Relaxed crystal structures

GaMoTe2S (R3m), relaxed in r2SCAN+rVV10:
{"group": "R3m", "cell": {"a": 3.558, "c": 66.342}, "sites": [["Te", "3a", 0, 0, 0], ["Mo", "3a", 0, 0, 0.6936], ["Te", "3a", 0, 0, 0.054], ["Te", "3a", 0, 0, 0.7736], ["Mo", "3a", 0, 0, 0.134], ["Te", "3a", 0, 0, 0.8276], ["S", "3a", 0, 0, 0.212], ["Ga", "3a", 0, 0, 0.8951], ["Ga", "3a", 0, 0, 0.9318], ["S", "3a", 0, 0, 0.2815]]}

GaMoTe2Se (R3m), relaxed in r2SCAN+rVV10:
{"group": "R3m", "cell": {"a": 3.621, "c": 67.044}, "sites": [["Te", "3a", 0, 0, 0], ["Mo", "3a", 0, 0, 0.693], ["Te", "3a", 0, 0, 0.0528], ["Te", "3a", 0, 0, 0.7715], ["Mo", "3a", 0, 0, 0.1312], ["Te", "3a", 0, 0, 0.8243], ["Se", "3a", 0, 0, 0.2091], ["Ga", "3a", 0, 0, 0.894], ["Ga", "3a", 0, 0, 0.9302], ["Se", "3a", 0, 0, 0.2818]]}

HgZn4Te5 (R3m), relaxed in r2SCAN+rVV10:
{"group": "R3m", "cell": {"a": 4.36, "c": 53.638}, "sites": [["Hg", "3a", 0, 0, 0], ["Zn", "3a", 0, 0, 0.2006], ["Zn", "3a", 0, 0, 0.4041], ["Zn", "3a", 0, 0, 0.5991], ["Zn", "3a", 0, 0, 0.8022], ["Te", "3a", 0, 0, 0.1515], ["Te", "3a", 0, 0, 0.5498], ["Te", "3a", 0, 0, 0.7531], ["Te", "3a", 0, 0, 0.9481], ["Te", "3a", 0, 0, 0.3551]]}

LiMoTe2Cl (R3m), relaxed in r2SCAN+rVV10:
{"group": "R3m", "cell": {"a": 3.644, "c": 61.35}, "sites": [["Te", "3a", 0, 0, 0], ["Mo", "3a", 0, 0, 0.362], ["Te", "3a", 0, 0, 0.0574], ["Te", "3a", 0, 0, 0.4475], ["Mo", "3a", 0, 0, 0.1429], ["Te", "3a", 0, 0, 0.5049], ["Cl", "3a", 0, 0, 0.2273], ["Li", "3a", 0, 0, 0.5701], ["Li", "3a", 0, 0, 0.2674], ["Cl", "3a", 0, 0, 0.6103]]}

HgMo3Te6 (R3m), relaxed in r2SCAN+rVV10:
{"group": "R3m", "cell": {"a": 3.539, "c": 72.64}, "sites": [["Te", "3a", 0, 0, 0], ["Mo", "3a", 0, 0, 0.6914], ["Te", "3a", 0, 0, 0.0495], ["Te", "3a", 0, 0, 0.7647], ["Mo", "3a", 0, 0, 0.1228], ["Te", "3a", 0, 0, 0.8142], ["Te", "3a", 0, 0, 0.196], ["Mo", "3a", 0, 0, 0.8874], ["Te", "3a", 0, 0, 0.2455], ["Hg", "3a", 0, 0, 0.6227]]}

MgAl2MoTe2S4 (R3m), relaxed in r2SCAN+rVV10:
{"group": "R3m", "cell": {"a": 3.633, "c": 58.377}, "sites": [["Te", "3a", 0, 0, 0], ["Mo", "3a", 0, 0, 0.3635], ["Te", "3a", 0, 0, 0.0604], ["S", "3a", 0, 0, 0.4525], ["Al", "3a", 0, 0, 0.1358], ["S", "3a", 0, 0, 0.1727], ["Mg", "3a", 0, 0, 0.5299], ["S", "3a", 0, 0, 0.887], ["Al", "3a", 0, 0, 0.9239], ["S", "3a", 0, 0, 0.6072]]}

Zn5Te4S (R3m), relaxed in HSEsol:
{"group": "R3m", "cell": {"a": 4.203, "c": 51.393}, "sites": [["Zn", "3a", 0, 0, 0], ["Zn", "3a", 0, 0, 0.1951], ["Zn", "3a", 0, 0, 0.3901], ["Zn", "3a", 0, 0, 0.5975], ["Zn", "3a", 0, 0, 0.7927], ["Te", "3a", 0, 0, 0.1442], ["Te", "3a", 0, 0, 0.5466], ["Te", "3a", 0, 0, 0.7418], ["Te", "3a", 0, 0, 0.9489], ["S", "3a", 0, 0, 0.3449]]}

CdZn4Te5 (R3m), relaxed in r2SCAN+rVV10:
{"group": "R3m", "cell": {"a": 4.359, "c": 53.725}, "sites": [["Cd", "3a", 0, 0, 0], ["Zn", "3a", 0, 0, 0.2002], ["Zn", "3a", 0, 0, 0.4037], ["Zn", "3a", 0, 0, 0.5985], ["Zn", "3a", 0, 0, 0.8019], ["Te", "3a", 0, 0, 0.1511], ["Te", "3a", 0, 0, 0.5494], ["Te", "3a", 0, 0, 0.7528], ["Te", "3a", 0, 0, 0.9478], ["Te", "3a", 0, 0, 0.3547]]}
